Relaxed structures from a DFT study of these cases:
- an O vacancy near the interface of amorphous Al2O3 on amorphous InGaZn4O7
- an O vacancy with added H near the interface of amorphous Al2O3 on amorphous InGaZn4O7

They can include metastable forms and reference structures, such as a clean host or a free molecule. Learned potentials proposed many of the starting structures, and made any amorphous part.

A periodic cell (Al52Ga11HIn11O154Zn44, charge +3), relaxed in r2SCAN:
273
Lattice="11 0 0 0 11 0 0 0 25.5228" pbc="T T T"
Zn 0.368 0.986 0.045
Al 3.684 1.363 0.011
O 5.698 3.909 0.204
Al 0.279 4.441 0.233
O 8.662 7.695 0.194
Zn 3.679 4.295 0.329
Zn 5.099 8.726 0.29
Zn 2.397 7.078 0.49
O 7.026 9.623 0.543
Ga 6.691 0.394 0.573
In 7.124 5.68 0.819
Zn 10.491 8.505 0.764
O 3.243 8.947 0.76
O 5.833 7.279 1.358
Zn 8.776 2.115 1.511
O 3.054 5.63 1.471
O 4.055 1.89 1.676
O 10.548 1.428 1.83
O 1.008 7.622 1.94
O 7.958 3.813 1.986
O 0.316 4.286 1.96
In 7.738 8.358 2.103
O 6.971 1.221 2.191
In 5.879 3.062 2.319
Zn 4.458 6.535 2.497
O 9.748 9.188 2.533
O 8.075 6.368 2.587
Zn 2.495 8.941 2.647
Zn 1.326 5.751 2.747
Zn 10.81 10.817 2.832
O 1.771 10.684 3.05
Ga 3.153 0.95 3.051
Zn 0.483 2.7 3.114
O 5.095 4.847 3.231
In 9.003 4.77 3.605
Zn 10.677 7.816 3.612
O 3.865 7.962 3.667
O 7.101 9.56 3.657
O 4.511 0.005 3.843
O 2.312 2.417 3.839
Zn 6.411 0.608 3.978
O 10.575 5.982 4.234
O 5.689 2.522 4.41
O 2.262 5.459 4.468
Zn 5.353 8.969 4.49
In 3.621 3.823 4.639
O 10.278 3.216 4.656
Zn 5.944 5.732 4.744
Ga 8.647 9.942 4.686
O 10.256 10.972 4.751
O 1.041 8.357 4.93
Zn 2.733 7.295 5.149
O 9.164 8.256 5.277
Zn 1.056 10.292 5.31
O 7.808 5.154 5.373
O 7.74 0.338 5.499
In 0.562 4.739 5.62
O 6.293 7.407 5.614
Zn 4.319 0.49 5.74
Zn 9.501 1.582 5.886
Ga 8.014 6.94 6.041
O 4.837 4.683 6.051
O 2.481 0.23 6.209
O 5.137 9.774 6.231
In 6.517 3.251 6.266
O 1.968 3.572 6.657
In 10.794 7.94 6.689
O 3.294 7.766 6.916
Zn 1.602 1.669 7.033
Zn 6.642 10.823 7.047
O 5.417 1.471 7.051
O 8.248 2.467 7.152
O 0.576 6.091 7.324
Zn 5.342 8.198 7.348
O 0.74 9.582 7.418
O 10.759 1.519 7.53
Zn 2.803 9.614 7.486
O 8.924 7.172 7.673
Zn 4.7 5.129 7.939
Zn 2.348 6.759 8.229
O 6.218 3.985 8.292
Zn 9.758 2.902 8.521
Ga 2.008 3.84 8.525
O 6.774 9.547 8.473
Zn 4.274 1.208 8.607
O 5.63 6.731 8.564
Zn 0.066 10.916 8.651
Zn 7.056 2.321 8.824
O 2.598 2.131 8.916
Zn 10.26 5.739 8.923
O 3.884 10.315 8.94
O 3.147 5.139 9.114
Zn 7.192 5.522 9.097
O 8.81 4.506 9.309
In 8.389 8.538 9.331
O 0.415 4.03 9.391
O 9.566 10.2 9.702
O 2.288 7.786 9.799
O 5.74 1.377 9.957
O 8.631 2.063 10.072
Zn 5.702 10.233 10.114
O 10.399 7.187 10.212
O 1.188 0 10.256
Zn 5.504 7.297 10.411
O 7.52 7.035 10.473
In 2.85 9.62 10.703
Ga 8.592 0.398 10.842
In 2.174 1.716 11.002
Ga 1.045 7.296 11.035
Ga 8.469 3.685 11.116
Zn 3.466 5.135 11.218
O 6.637 3.95 11.288
O 4.759 8.847 11.263
O 7.265 10.261 11.288
Ga 5.443 2.508 11.374
Zn 0.443 4.4 11.37
Zn 10.829 10.049 11.437
O 3.741 3.219 11.549
O 3.511 0.326 11.802
O 9.642 4.956 11.823
Zn 8.992 6.932 11.776
O 1.7 5.804 12.015
O 4.937 6.148 11.951
O 1.198 8.828 12.045
O 9.764 0.425 12.245
O 0.731 2.664 12.159
O 9.416 8.632 12.661
Zn 6.48 5.321 12.754
O 8.445 2.656 12.853
Zn 4.738 7.844 13
Zn 7.779 9.591 13.03
O 5.657 1.624 13.089
Ga 10.182 2.009 13.154
Al 4.142 0.545 13.404
O 8.013 6.226 13.609
Zn 0.027 8.597 13.7
Zn 9.69 5.293 13.786
O 3.005 7.542 13.875
Zn 4.272 3.306 13.973
Al 1.996 6.091 14.014
Ga 7.096 2.44 14.082
O 6.34 8.313 14.119
Zn 1.572 2.671 14.156
O 2.67 4.438 14.233
O 0.225 6.669 14.228
O 3.209 1.677 14.275
O 6.151 4.082 14.296
O 4.231 9.989 14.315
O 0.2 1.254 14.446
O 10.504 3.703 14.351
O 7.211 10.64 14.584
Al 2.859 8.936 14.931
O 1.237 9.634 14.857
Al 7.588 7.316 14.958
Al 5.789 9.767 15.232
Al 0.355 10.999 15.581
O 7.775 1.901 15.723
Al 8.139 0.2 15.942
O 9.047 7.807 15.87
Al 5.856 4.76 16.024
O 4.336 5.707 15.994
O 1.824 6.04 16.025
O 9.702 10.403 15.966
O 4.533 3.259 16.112
Al 10.7 3.748 16.07
Al 2.943 4.432 16.137
Al 0.161 6.71 16.056
O 6.871 6.349 16.24
O 1.438 3.276 16.298
O 5.289 0.163 16.529
O 10.049 5.397 16.511
O 3.179 8.422 16.584
O 6.397 8.942 16.696
Al 4.755 1.784 17.039
O 7.336 4.132 16.965
Al 9.713 8.962 17.008
O 0.848 0.539 17.108
O 0.31 8.185 17.084
O 9.802 2.82 17.205
Al 3.449 6.53 17.349
Al 8.425 5.461 17.379
Al 7.877 2.502 17.505
Al 1.526 2.018 17.571
O 7.74 0.114 17.712
Al 6.379 7.523 17.784
Al 1.9 8.657 17.805
O 3.217 1.578 17.945
O 3.064 4.721 17.935
Al 6.075 10.291 17.954
O 6.077 2.319 18.157
O 4.967 6.642 18.391
O 7.774 6.702 18.528
O 2.396 7.216 18.636
O 9.466 9.446 18.718
O 2.183 10.022 18.839
O 0.97 2.963 19.009
Al 10.107 3.159 18.988
O 9.142 4.659 18.995
O 5.953 8.867 19.087
Al 8.957 0.193 19.231
Al 3.299 0.336 19.207
O 8.747 1.982 19.154
O 5.056 0.161 19.278
Al 2.451 4.2 19.461
Al 5.622 3.114 19.637
O 6.338 4.705 19.871
Al 8.105 5.696 19.997
Al 5.139 5.967 19.996
O 1.125 5.335 20.077
O 10.739 0.398 20.224
O 3.832 3.097 20.188
O 0.686 8.403 20.209
Al 9.937 8.501 20.157
Al 1.985 7.022 20.342
Al 1.162 10.158 20.416
O 7.738 10.869 20.522
O 3.545 5.583 20.615
O 9.292 6.977 20.596
Al 4.997 8.655 20.576
O 2.509 0.384 20.783
Al 6.08 0.361 20.768
O 5.909 2.09 21.078
O 3.272 8.286 21.059
O 5.786 7.147 21.195
O 10.342 3.223 21.252
Al 0.581 4.611 21.532
O 9.597 9.436 21.599
O 5.292 10.025 21.629
Al 10.782 1.465 21.665
O 8.089 5.283 21.761
Al 4.349 2.568 21.86
Al 8.37 10.54 22.181
O 2.087 3.963 22.3
O 1.798 6.541 22.273
Al 9.093 6.8 22.345
Al 9.038 3.992 22.368
Al 3.361 5.336 22.395
O 0.999 10.072 22.354
Al 2.407 0.266 22.554
O 9.279 1.165 22.554
O 3.989 1.136 22.837
O 1.166 1.614 22.832
O 4.751 4.052 22.822
O 10.415 5.177 22.776
Al 2.919 8.011 22.834
O 6.845 0.364 22.995
O 7.745 7.687 23.033
Al 5.998 7.167 23.065
O 4.171 6.741 23.248
Al 10.542 9.394 23.242
O 10.425 7.624 23.254
O 7.718 3.304 23.432
Al 5.137 10.551 23.371
O 3.286 9.768 23.5
Al 7.976 1.56 23.675
Al 1.622 3.118 23.843
Al 0.625 6.428 23.791
Al 6.152 4.177 23.95
O 8.886 9.954 23.864
O 5.835 8.825 23.989
O 6.544 5.838 24.252
O 1.822 7.841 24.363
Al 7.767 8.754 24.514
O 1.575 5.001 24.61
O 3.084 2.842 24.811
O 0.154 2.882 24.916
Al 2.141 9.635 25
O 0.282 9.824 25.027
O 5.106 0.372 25.102
O 10.483 5.969 25.326
O 2.241 0.386 25.405
O 8.069 1.384 25.372
H 9.652 6.51 25.463

A periodic cell (Al52Ga11HIn11O154Zn44, charge +3), relaxed in r2SCAN:
273
Lattice="11 0 0 0 11 0 0 0 25.5228" pbc="T T T"
Zn 3.163 4.352 0.21
O 8.511 7.646 0.212
Zn 0.582 1.324 0.271
O 5.63 4.001 0.346
Zn 5.033 8.687 0.324
O 8.821 4.11 0.416
Zn 10.483 7.865 0.387
Al 10.593 4.48 0.518
Zn 2.164 7.05 0.476
Ga 6.638 0.446 0.596
In 7.386 5.775 0.571
O 6.984 9.673 0.611
O 3.165 8.895 0.756
Zn 8.73 2.269 1.289
O 5.881 7.219 1.319
O 2.914 5.638 1.498
O 3.857 1.83 1.635
O 10.46 1.545 1.883
O 6.92 1.568 2.094
O 0.891 7.593 2.059
In 7.675 8.305 2.143
In 5.429 3.11 2.317
O 10.889 4.477 2.294
Zn 4.449 6.531 2.406
O 8.062 6.138 2.549
Zn 2.418 8.95 2.633
Zn 1.347 5.731 2.745
Zn 10.719 10.822 2.795
O 9.525 9.244 2.884
O 1.663 10.707 2.864
Ga 3.008 0.945 3.068
Zn 0.347 2.735 3.272
O 4.867 4.875 3.313
O 3.801 7.944 3.611
Zn 10.703 7.861 3.635
O 6.943 9.597 3.58
O 4.428 0.064 3.808
O 2.209 2.46 3.826
In 9.11 4.929 3.829
Zn 6.341 0.695 3.89
O 5.58 2.557 4.389
O 2.087 5.496 4.531
Zn 5.276 8.979 4.454
Ga 8.607 9.983 4.544
O 10.243 0.117 4.744
O 10.224 3.35 4.804
In 3.442 3.838 4.811
Zn 5.811 5.726 4.783
O 10.296 6.306 4.844
O 1.022 8.454 4.939
Zn 2.686 7.362 5.138
O 7.683 0.413 5.341
O 7.667 5.157 5.399
Zn 0.89 10.345 5.454
O 6.206 7.415 5.568
O 8.937 8.511 5.598
Zn 4.268 0.503 5.724
In 0.501 4.821 5.809
Zn 9.434 1.547 5.929
O 4.758 4.677 6.118
Ga 7.919 6.991 6.083
O 2.427 0.245 6.212
O 5.114 9.807 6.186
In 6.478 3.259 6.259
In 10.697 7.89 6.647
O 1.966 3.582 6.681
O 3.271 7.787 6.906
Zn 6.657 10.853 6.941
O 5.381 1.492 7.012
Zn 1.589 1.667 7.118
O 8.201 2.43 7.161
Zn 5.3 8.258 7.335
O 0.673 9.54 7.425
O 0.594 6.15 7.468
Zn 2.737 9.618 7.489
O 10.738 1.504 7.559
O 8.804 7.038 7.744
Zn 4.742 5.166 8.003
O 6.279 4.046 8.274
Zn 2.365 6.794 8.261
O 6.771 9.623 8.42
Zn 9.753 2.879 8.543
O 5.661 6.797 8.534
Zn 4.285 1.179 8.589
Ga 2.057 3.848 8.572
Zn 0.048 10.886 8.671
Zn 7.046 2.362 8.845
O 2.616 2.122 8.912
O 3.865 10.297 8.916
Zn 7.317 5.616 8.967
Zn 10.297 5.724 9.019
O 3.176 5.158 9.145
O 8.843 4.478 9.32
In 8.342 8.568 9.296
O 0.455 4.002 9.42
O 9.56 10.182 9.717
O 2.333 7.776 9.85
O 5.733 1.382 9.942
O 8.621 2.054 10.079
Zn 5.709 10.241 10.092
O 10.436 7.185 10.265
O 1.192 10.987 10.255
Zn 5.531 7.286 10.406
O 7.543 7.048 10.459
In 2.867 9.621 10.713
Ga 8.596 0.395 10.852
In 2.171 1.705 11.004
Ga 8.468 3.681 11.121
Ga 1.079 7.295 11.078
Zn 3.483 5.128 11.247
O 4.786 8.851 11.248
O 6.637 3.921 11.303
O 7.265 10.256 11.275
Ga 5.436 2.494 11.376
Zn 0.458 4.393 11.399
Zn 10.823 10.021 11.447
O 3.735 3.207 11.531
O 3.527 0.327 11.796
O 9.652 4.945 11.822
Zn 9.008 6.944 11.771
O 4.959 6.149 11.943
O 1.721 5.791 12.039
O 1.219 8.838 12.071
O 9.78 0.425 12.241
O 0.743 2.654 12.169
Zn 6.495 5.309 12.745
O 9.428 8.645 12.666
O 8.461 2.65 12.856
Zn 4.751 7.844 12.986
Zn 7.77 9.574 13.016
O 5.666 1.611 13.085
Ga 10.195 2.003 13.16
Al 4.154 0.537 13.402
O 8.028 6.221 13.586
Zn 0.031 8.596 13.718
Zn 9.703 5.286 13.782
O 3.021 7.535 13.865
Zn 4.295 3.287 13.993
Al 2.014 6.082 14.017
Ga 7.108 2.428 14.075
O 6.357 8.306 14.097
Zn 1.589 2.665 14.158
O 2.691 4.421 14.227
O 0.237 6.663 14.222
O 3.223 1.666 14.275
O 6.167 4.07 14.289
O 4.244 9.979 14.304
O 0.221 1.253 14.446
O 10.519 3.7 14.358
O 7.211 10.634 14.569
Al 7.604 7.307 14.937
Al 2.875 8.927 14.921
O 1.255 9.63 14.867
Al 5.798 9.754 15.223
Al 0.379 0.003 15.585
O 7.786 1.884 15.713
O 9.075 7.796 15.83
Al 8.148 0.183 15.923
O 9.719 10.402 15.937
Al 5.877 4.755 16.011
O 4.36 5.707 15.96
O 1.844 6.032 16.002
Al 0.182 6.696 16.05
O 4.562 3.251 16.118
Al 10.721 3.733 16.078
Al 2.962 4.428 16.121
O 6.894 6.336 16.215
O 1.458 3.269 16.311
O 5.293 0.157 16.535
O 10.074 5.385 16.52
O 3.212 8.415 16.571
O 6.405 8.918 16.672
O 7.35 4.115 16.951
Al 9.738 8.951 16.956
O 0.861 0.534 17.117
Al 4.78 1.784 17.062
O 0.336 8.177 17.077
O 9.813 2.793 17.197
Al 3.494 6.526 17.331
Al 8.453 5.422 17.381
Al 7.895 2.486 17.484
Al 1.546 2.014 17.591
O 7.738 0.073 17.685
Al 6.409 7.492 17.761
Al 1.937 8.659 17.794
O 3.236 1.564 17.946
O 3.102 4.734 17.895
Al 6.076 10.273 17.942
O 6.121 2.306 18.174
O 5.015 6.585 18.383
O 7.776 6.638 18.515
O 2.433 7.21 18.613
O 9.459 9.424 18.655
O 2.232 10.023 18.839
O 0.973 2.912 19.045
Al 10.109 3.082 18.994
O 9.164 4.596 18.989
O 5.97 8.845 19.045
O 8.731 1.924 19.124
Al 8.928 0.145 19.191
Al 3.32 0.355 19.235
O 5.074 0.143 19.312
Al 2.631 4.262 19.465
Al 5.733 3.089 19.683
O 6.443 4.693 19.975
O 1.199 5.293 20.031
Al 8.166 5.642 20.003
Al 5.209 5.952 20.011
Al 9.987 8.488 20.047
O 3.942 3.088 20.07
O 10.697 0.263 20.188
O 0.72 8.405 20.169
Al 2.017 7.004 20.315
O 9.319 6.974 20.447
Al 1.19 10.139 20.384
Al 5.024 8.667 20.529
O 7.738 10.78 20.509
O 3.612 5.557 20.613
O 2.452 0.423 20.8
Al 6.101 0.358 20.817
O 3.312 8.323 20.989
O 5.892 2.08 21.147
O 10.327 3.08 21.119
O 5.853 7.174 21.151
Al 0.735 4.248 21.303
Al 10.782 1.31 21.646
O 9.529 9.162 21.631
O 5.304 9.997 21.64
Al 4.201 2.603 21.816
O 8.387 5.356 21.841
O 2.288 3.687 22.01
O 1.86 6.613 22.132
Al 9.034 7.122 22.184
Al 8.357 10.382 22.157
Al 9.346 4.052 22.372
O 0.894 10.132 22.356
O 9.29 0.96 22.468
Al 3.274 5.332 22.468
Al 2.338 0.301 22.598
O 3.944 1.138 22.824
O 4.688 4.048 22.805
Al 2.983 8.021 22.761
O 1.058 1.663 22.899
O 10.936 4.734 22.853
O 6.852 0.317 22.974
Al 5.978 7.211 23.011
O 7.671 7.802 23.019
O 4.231 6.772 23.166
O 10.441 7.431 23.233
Al 10.56 9.27 23.312
Al 5.09 10.557 23.361
O 3.247 9.787 23.465
Al 8.08 1.427 23.62
O 8.296 3.233 23.578
Al 0.804 6.294 23.661
Al 1.607 3.267 23.754
O 8.897 9.887 23.875
O 5.786 8.848 24.046
O 2.234 5.059 24.067
O 6.53 5.828 24.137
Al 5.655 4.373 24.172
O 1.924 7.786 24.254
H 8.497 3.576 24.543
Al 7.675 8.817 24.564
O 3.063 2.781 24.746
O 0.252 9.48 25.042
Al 2.071 9.544 24.961
O 5.07 0.385 25.1
O 0.413 3.164 25.166
O 2.137 0.333 25.314
O 8.06 1.278 25.318
O 0.124 6.022 25.391
Al 3.604 1.306 25.473

A periodic cell (Al52Ga11HIn11O154Zn44, charge +2, net moment 1 μB), relaxed in r2SCAN:
273
Lattice="11 0 0 0 11 0 0 0 25.5228" pbc="T T T"
O 5.697 3.977 0.168
O 8.56 7.682 0.2
Zn 5.08 8.693 0.339
Zn 2.197 6.964 0.384
O 8.857 4.213 0.534
Zn 10.504 7.878 0.499
Zn 0.571 0.322 0.628
Ga 6.679 0.477 0.55
Al 10.572 4.589 0.556
In 7.399 5.791 0.578
O 7.049 9.709 0.609
O 3.199 8.841 0.731
Zn 8.697 2.38 1.324
O 5.909 7.237 1.334
O 3.038 5.615 1.384
O 3.912 1.807 1.59
O 10.457 1.441 1.807
O 6.905 1.517 2.098
O 0.886 7.564 2.091
In 7.698 8.325 2.151
In 5.49 3.115 2.266
O 0.049 4.445 2.254
Zn 4.471 6.527 2.396
O 8.155 6.248 2.55
O 1.616 10.734 2.512
Zn 1.494 5.676 2.648
Zn 2.387 8.913 2.581
Ga 3.013 0.923 2.97
O 9.527 9.228 2.979
Zn 10.668 10.851 2.998
Zn 0.356 2.701 3.172
O 4.881 4.852 3.294
O 3.759 7.919 3.603
O 6.919 9.581 3.606
In 8.948 4.698 3.713
Zn 10.635 7.721 3.662
O 4.354 10.955 3.749
Zn 6.305 0.631 3.826
O 2.194 2.378 3.796
O 5.417 2.472 4.381
Zn 5.243 8.943 4.437
O 2.038 5.461 4.503
Ga 8.568 9.947 4.616
O 10.267 3.264 4.78
In 3.426 3.78 4.767
Zn 5.789 5.71 4.799
O 10.251 0.076 4.871
O 9.995 6.24 4.909
O 0.962 8.389 4.953
Zn 2.647 7.31 5.124
O 7.643 0.416 5.326
O 7.592 4.989 5.374
O 6.348 7.376 5.531
Zn 4.276 0.531 5.636
Zn 0.869 10.268 5.595
In 0.424 4.797 5.745
O 8.939 8.562 5.748
Zn 9.442 1.584 5.924
Ga 8.108 6.833 5.934
O 4.708 4.656 6.097
O 2.445 0.223 6.193
In 6.449 3.213 6.223
O 5.042 9.765 6.185
O 1.922 3.567 6.652
In 10.71 7.883 6.716
O 3.315 7.722 6.868
Zn 6.619 10.827 6.917
O 5.361 1.455 6.997
Zn 1.585 1.654 7.078
O 8.191 2.405 7.166
Zn 5.422 8.159 7.245
O 0.614 6.112 7.429
Zn 2.949 9.599 7.399
O 0.759 9.486 7.489
O 10.747 1.474 7.58
O 8.827 6.918 7.724
Zn 4.715 5.131 7.98
O 6.253 4.011 8.246
Zn 2.377 6.794 8.242
O 6.764 9.582 8.387
Zn 9.747 2.849 8.55
Ga 2.02 3.847 8.529
O 5.654 6.752 8.531
Zn 4.273 1.205 8.584
Zn 0.07 10.859 8.676
Zn 7.047 2.352 8.834
O 2.596 2.127 8.904
Zn 7.308 5.59 8.907
O 3.887 10.319 8.936
Zn 10.275 5.698 8.98
O 3.154 5.137 9.134
In 8.354 8.516 9.203
O 8.819 4.452 9.327
O 0.434 3.996 9.414
O 9.545 10.144 9.698
O 5.725 1.391 9.934
O 2.36 7.747 9.852
O 8.616 2.038 10.087
Zn 5.704 10.224 10.063
O 10.445 7.162 10.233
O 1.182 10.981 10.274
O 7.546 7.05 10.429
Zn 5.534 7.279 10.392
In 2.86 9.616 10.694
Ga 8.585 0.368 10.828
In 2.165 1.709 10.994
Ga 8.458 3.679 11.117
Ga 1.082 7.277 11.057
Zn 3.478 5.129 11.219
O 4.777 8.839 11.238
O 6.63 3.917 11.319
O 7.223 10.289 11.288
Ga 5.429 2.492 11.373
Zn 0.443 4.398 11.387
Zn 10.807 9.999 11.436
O 3.728 3.209 11.54
Zn 9.002 6.948 11.74
O 3.513 0.326 11.794
O 9.638 4.953 11.824
O 4.952 6.146 11.939
O 1.715 5.785 12.046
O 1.209 8.818 12.055
O 9.766 0.409 12.226
O 0.727 2.656 12.158
Zn 6.49 5.315 12.748
O 9.417 8.638 12.659
O 8.462 2.659 12.87
Zn 4.741 7.849 12.972
Zn 7.758 9.582 13.006
O 5.65 1.624 13.096
Ga 10.186 1.989 13.136
Al 4.132 0.552 13.398
O 8.02 6.232 13.596
Zn 0.027 8.595 13.706
Zn 9.699 5.303 13.782
O 3.022 7.544 13.88
Zn 4.279 3.297 13.992
Al 2.014 6.09 14.023
Ga 7.098 2.437 14.078
O 6.347 8.325 14.09
Zn 1.564 2.696 14.155
O 0.244 6.679 14.247
O 3.193 1.682 14.264
O 6.155 4.081 14.298
O 2.685 4.436 14.252
O 4.231 9.999 14.305
O 0.198 1.272 14.445
O 10.539 3.731 14.364
O 7.21 10.65 14.572
O 1.244 9.648 14.845
Al 7.589 7.327 14.94
Al 2.865 8.945 14.925
Al 5.788 9.777 15.214
Al 0.371 0.016 15.574
O 7.782 1.904 15.722
Al 8.138 0.201 15.932
O 9.041 7.833 15.852
O 9.711 10.427 15.941
Al 5.868 4.771 16.017
O 4.345 5.71 15.997
O 1.851 6.045 16.036
O 4.545 3.258 16.124
Al 10.721 3.764 16.085
Al 0.199 6.718 16.073
Al 2.958 4.426 16.155
O 6.866 6.361 16.215
O 1.452 3.279 16.327
O 5.288 0.184 16.531
O 10.073 5.42 16.53
O 3.192 8.457 16.581
O 6.371 8.939 16.667
O 7.348 4.146 16.951
Al 9.731 8.982 16.968
O 0.868 0.541 17.104
Al 4.769 1.798 17.075
O 0.33 8.213 17.079
O 9.805 2.841 17.21
Al 8.449 5.455 17.388
Al 3.46 6.529 17.355
Al 7.897 2.52 17.485
Al 1.537 2.019 17.605
O 7.733 0.086 17.697
Al 6.382 7.515 17.756
Al 1.93 8.711 17.814
O 3.085 4.726 17.944
Al 6.067 10.293 17.937
O 3.232 1.585 17.973
O 6.119 2.329 18.169
O 4.986 6.625 18.402
O 7.764 6.683 18.506
O 2.396 7.236 18.608
O 9.495 9.489 18.67
O 2.226 10.071 18.87
Al 10.103 3.141 19.015
O 9.146 4.652 18.998
O 5.987 8.87 19.047
O 8.736 1.96 19.127
O 0.96 2.92 19.053
Al 8.931 0.186 19.208
O 5.084 0.165 19.311
Al 3.326 0.39 19.283
Al 2.582 4.237 19.521
Al 5.727 3.097 19.684
O 6.426 4.704 19.956
O 1.151 5.324 20.021
Al 8.151 5.724 20.001
Al 5.184 5.952 20.017
O 3.94 3.071 20.128
Al 10.007 8.564 20.075
O 0.734 8.458 20.2
O 10.715 0.33 20.268
Al 2.002 7.015 20.308
O 9.332 7.05 20.445
Al 1.206 10.188 20.447
Al 5.041 8.656 20.524
O 7.783 10.818 20.545
O 3.592 5.551 20.622
Al 6.125 0.34 20.812
O 2.485 0.427 20.861
O 3.324 8.308 20.952
O 5.939 2.067 21.133
O 10.264 3.188 21.149
O 5.863 7.166 21.146
Al 0.638 4.413 21.381
O 5.327 9.986 21.628
Al 10.743 1.451 21.67
O 9.576 9.251 21.658
O 8.311 5.481 21.823
Al 4.316 2.592 21.855
O 2.203 3.79 22.018
O 1.835 6.62 22.119
Al 9.04 7.191 22.187
Al 8.404 10.464 22.221
Al 9.146 4.115 22.412
O 0.959 10.12 22.447
O 9.264 1.111 22.545
Al 3.306 5.332 22.489
Al 2.342 0.344 22.677
Al 2.992 8.022 22.714
O 4.769 4.049 22.827
O 3.975 1.153 22.854
O 1.053 1.717 22.895
O 10.757 4.875 22.871
O 6.859 0.3 22.986
Al 6 7.227 23.026
O 7.68 7.915 22.981
O 4.233 6.8 23.15
O 7.739 3.341 23.301
O 10.436 7.504 23.265
Al 10.593 9.312 23.341
O 3.339 9.74 23.42
Al 5.12 10.517 23.364
Al 7.926 1.595 23.574
Al 0.774 6.332 23.653
Al 1.694 3.283 23.751
Al 6.188 4.206 23.906
O 8.976 9.937 23.924
O 2.24 5.093 24.078
O 6.59 5.877 24.112
O 5.817 8.851 24.072
O 1.903 7.823 24.21
Al 7.725 8.853 24.57
O 3.052 2.808 24.765
H 10.751 2.509 24.924
Al 2.206 9.497 24.894
O 0.317 3.28 25.038
O 2.227 0.297 25.122
O 5.098 0.371 25.081
O 0.333 9.552 25.171
O 8.037 1.425 25.277
Al 3.637 1.331 25.416
O 0.176 6.086 25.405
Zn 3.659 4.457 25.503
